Relaxed surfaces of Rh3InBi2 (P63/mcm)

Miller indices refer to the conventional cell with roughly a = 5.7 Å, c = 9.0 Å. A slab's termination, or an adsorbate's site, needn't be the most stable one. Unless it was free, the lattice is the bulk crystal's, which may come from another functional.

A (0001) slab (16 Bi, 8 In and 24 Rh atoms), relaxed in r2SCAN+rVV10:
48
Lattice="5.6631 0 0 0 9.8087 0 0 0 32.2657" pbc="T T F"
Bi 0.016 6.333 7.34
Bi 2.848 8.38 7.34
In 0.006 0.07 9.341
In 2.837 4.835 9.341
Rh 1.467 7.315 9.422
Rh 4.298 7.398 9.422
Rh 2.811 0.079 9.522
Rh 5.643 4.826 9.522
Rh 4.244 2.44 9.656
Rh 1.413 2.464 9.656
Bi 0.02 6.536 11.619
Bi 2.852 8.177 11.619
Bi 2.819 1.647 11.758
Bi 5.65 3.257 11.758
Rh 0.071 4.923 13.909
In 2.829 4.917 13.904
Rh 4.226 7.299 13.874
Rh 1.394 7.414 13.874
Rh 2.903 9.79 13.909
In 5.661 9.796 13.904
Rh 1.358 2.378 13.953
Rh 4.19 2.526 13.953
Bi 0.013 6.54 16.115
Bi 2.844 8.173 16.115
Bi 2.819 1.635 16.151
Bi 5.65 3.269 16.151
Rh 1.473 7.283 18.313
Rh 4.305 7.43 18.313
In 0.002 0.013 18.361
Rh 2.76 0.019 18.357
Rh 4.269 2.394 18.391
Rh 1.437 2.51 18.391
In 2.834 4.891 18.361
Rh 5.592 4.886 18.357
Bi 0.013 6.551 20.507
Bi 2.844 8.162 20.507
Bi 2.811 1.632 20.647
Bi 5.643 3.273 20.647
Rh 4.251 7.344 22.61
Rh 1.419 7.369 22.61
Rh 0.02 4.983 22.744
Rh 2.852 9.73 22.744
Rh 1.365 2.41 22.844
Rh 4.196 2.494 22.844
In 2.826 4.974 22.925
In 5.657 9.739 22.925
Bi 2.815 1.429 24.926
Bi 5.647 3.475 24.926

A (0001) slab (8 Bi, 4 In and 12 Rh atoms), relaxed in r2SCAN+rVV10 with the first 12 atoms held:
24
Lattice="5.6631 0 0 -2.8315 4.9044 0 0 0 30.04" pbc="T T F"
Bi 2.832 1.635 11.681
Bi 0 3.27 11.681
In 0 0 13.907
Rh 2.905 0 13.907
Rh 1.379 2.388 13.907
Rh -1.453 2.516 13.907
Bi 2.832 1.635 16.133
Bi 0 3.27 16.133
In 0 0 18.359
Rh 2.758 0 18.359
Rh -1.379 2.388 18.359
Rh 1.453 2.516 18.359
Bi 2.832 1.635 7.261
Bi 0 3.27 7.261
In 0 0 9.432
Rh 2.745 0 9.492
Rh -1.372 2.377 9.492
Rh 1.459 2.527 9.492
Bi 2.832 1.635 20.573
Bi 0 3.27 20.573
Rh 2.836 0 22.659
Rh 1.413 2.448 22.659
Rh -1.418 2.456 22.659
In 0 0 22.942

A (11-22) slab (20 Bi, 10 In and 30 Rh atoms), relaxed in r2SCAN+rVV10:
60
Lattice="9.8087 0 0 0 10.5514 0 0 0 26.5303" pbc="T T F"
In 0 5.617 7.595
Bi 2.09 2.544 8.051
Bi 7.719 2.544 8.051
Bi 3.126 7.902 8.288
Bi 6.683 7.902 8.288
Rh 2.475 5.194 8.62
Rh 7.334 5.194 8.62
Rh 2.153 10.42 8.717
Rh 7.655 10.42 8.717
Rh 0 1.652 9.401
In 4.904 4.284 9.679
Rh 4.904 9.364 9.75
Rh 0 4.324 9.922
In 0 9.494 9.904
Bi 3.317 0.799 10.822
Bi 6.492 0.799 10.822
Rh 2.388 3.287 10.753
Rh 7.421 3.287 10.753
Bi 1.674 6.118 10.914
Bi 8.135 6.118 10.914
Rh 2.479 8.649 10.894
Rh 7.33 8.649 10.894
In 0 2.434 11.986
Rh 4.904 2.81 12.046
In 4.904 7.836 12.055
Rh 0 7.941 12.184
Rh 2.518 1.83 13.232
Rh 7.29 1.83 13.232
Bi 3.174 4.472 13.265
Bi 6.635 4.472 13.265
Rh 2.518 7.115 13.298
Rh 7.29 7.115 13.298
Bi 1.717 9.748 13.265
Bi 8.092 9.748 13.265
Rh 0 1.004 14.346
In 4.904 1.108 14.475
Rh 4.904 6.135 14.484
In 0 6.511 14.544
Rh 2.479 0.296 15.636
Rh 7.33 0.296 15.636
Bi 1.674 2.827 15.617
Bi 8.135 2.827 15.617
Bi 3.317 8.146 15.708
Bi 6.492 8.146 15.708
Rh 2.388 5.658 15.777
Rh 7.421 5.658 15.777
Rh 0 4.621 16.608
In 0 10.002 16.626
Rh 4.904 10.132 16.78
In 4.904 4.661 16.852
Rh 0 7.292 17.13
Rh 2.153 9.076 17.813
Rh 7.655 9.076 17.813
Rh 2.475 3.751 17.911
Rh 7.334 3.751 17.911
Bi 3.126 1.043 18.243
Bi 6.683 1.043 18.243
Bi 2.09 6.401 18.479
Bi 7.719 6.401 18.479
In 0 3.328 18.936

A (10-11) slab (12 Bi, 6 In and 18 Rh atoms), relaxed in r2SCAN+rVV10:
36
Lattice="5.6631 0 0 2.8315 10.1643 0 0 0 25.9152" pbc="T T F"
Bi 5.659 2.729 7.085
Bi 2.83 7.351 7.616
Rh 0.002 0.001 7.67
In 5.662 9.995 7.697
Rh 1.556 4.765 7.961
Rh 4.104 4.768 7.961
Bi 5.662 6.445 9.233
Rh 4.229 8.688 9.71
Rh 7.094 8.69 9.707
Rh 5.663 3.443 9.766
In 2.831 3.44 9.902
Bi 5.662 0.838 10.125
Bi 5.662 10.147 11.561
In 2.831 7.387 11.773
Rh 5.663 7.382 11.791
Rh 1.403 2.31 11.99
Rh 4.258 2.312 11.989
Bi 5.664 4.676 12.158
Bi 2.831 3.82 13.757
Rh 4.236 6.185 13.926
Rh 7.091 6.187 13.926
Rh 2.831 1.115 14.124
In 5.663 1.11 14.142
Bi 5.664 8.514 14.354
Bi 2.832 7.658 15.79
In 5.663 5.057 16.013
Rh 2.832 5.054 16.149
Rh 4.232 9.972 16.208
Rh 7.098 9.973 16.205
Bi 2.833 2.051 16.683
Rh 1.276 3.732 17.954
Rh 4.39 3.729 17.954
Rh 2.83 8.495 18.246
In 5.664 8.666 18.219
Bi 5.665 1.145 18.299
Bi 2.835 5.768 18.83

A (10-12) slab (16 Bi, 8 In and 24 Rh atoms), relaxed in r2SCAN+rVV10 with the first 18 atoms held:
48
Lattice="5.6631 0 0 0 13.2466 0 0 0 26.5889" pbc="T T F"
In 0 4.488 11.076
Rh 2.905 4.488 11.076
In 2.832 11.111 11.076
Rh 5.589 11.111 11.076
Bi 0 0.571 11.625
Bi 2.832 7.194 11.625
Rh 1.379 2.719 12.681
Rh 1.453 9.342 12.681
Rh 4.21 2.625 12.767
Rh 4.284 9.248 12.767
Bi 2.832 4.773 13.822
Bi 0 11.396 13.822
Rh 0.074 0.856 14.372
In 2.832 0.856 14.372
In 0 7.479 14.372
Rh 2.758 7.479 14.372
Bi 0 3.562 14.921
Bi 2.832 10.186 14.921
Bi 0.028 5.85 7.113
Bi 2.804 12.474 7.113
In 5.652 1.538 7.932
In 2.843 8.161 7.932
Rh 2.788 1.741 7.996
Rh 0.043 8.365 7.996
Bi 2.82 4.393 8.148
Bi 0.012 11.016 8.148
Rh 1.386 6.277 9.524
Rh 4.261 6.301 9.451
Rh 1.446 12.901 9.524
Rh 4.233 12.924 9.451
Bi 2.834 1.824 10.568
Bi 5.661 8.447 10.568
Rh 1.395 5.635 16.037
Rh 4.275 5.662 15.993
Rh 1.436 12.258 16.037
Rh 4.22 12.286 15.993
Bi 5.661 1.032 17.064
Bi 2.834 7.655 17.064
Rh 5.644 3.815 17.635
In 2.829 3.909 17.631
Rh 2.851 10.439 17.635
In 0.003 10.532 17.631
Bi 0.007 6.368 18.403
Bi 2.825 12.992 18.403
Rh 1.448 2.032 18.949
Rh 4.189 2.019 18.946
Rh 4.305 8.643 18.946
Rh 1.384 8.655 18.949
